Relaxed crystal structures

RbNaVSe3 (C2/c), relaxed in r2SCAN+rVV10:
{"group": "C2/c", "cell": {"a": 7.278, "b": 13.546, "c": 6.889, "beta": 98.75}, "sites": [["Rb", "4e", 0, 0.2511, 0.25], ["Na", "4e", 0, 0.5676, 0.25], ["V", "4e", 0, 0.9426, 0.25], ["Se", "4e", 0, 0.775, 0.25], ["Se", "8f", 0.2158, 0.0314, 0.4949]]}

RbVI3 (P63/mmc), relaxed in r2SCAN+rVV10:
{"group": "P6_3/mmc", "cell": {"a": 8.002, "c": 6.658}, "sites": [["Rb", "2d", "1/3", "2/3", 0.75], ["V", "2a", 0, 0, 0], ["I", "6h", 0.1656, 0.3312, 0.25]]}

RbVS2 (C2/c), relaxed in r2SCAN+rVV10:
{"group": "C2/c", "cell": {"a": 7.108, "b": 11.769, "c": 5.508, "beta": 112.61}, "sites": [["Rb", "4e", 0, 0.3503, 0.25], ["V", "4e", 0, 0.9974, 0.25], ["S", "8f", 0.1931, 0.1037, 0.1015]]}

CsRbV2H6 (P-6m2), relaxed in r2SCAN+rVV10:
{"group": "P-6m2", "cell": {"a": 6.213, "c": 4.931}, "sites": [["Rb", "1c", "1/3", "2/3", 0], ["Cs", "1f", "2/3", "1/3", 0.5], ["V", "2g", 0, 0, 0.2496], ["H", "3k", 0.1318, 0.8682, 0.5], ["H", "3j", 0.8682, 0.1318, 0]]}

CsRbV2H6 (P-6m2), relaxed in HSE06:
{"group": "P-6m2", "cell": {"a": 6.274, "c": 5.055}, "sites": [["Rb", "1c", "1/3", "2/3", 0], ["Cs", "1f", "2/3", "1/3", 0.5], ["V", "2g", 0, 0, 0.2496], ["H", "3k", 0.1291, 0.8709, 0.5], ["H", "3j", 0.8706, 0.1294, 0]]}
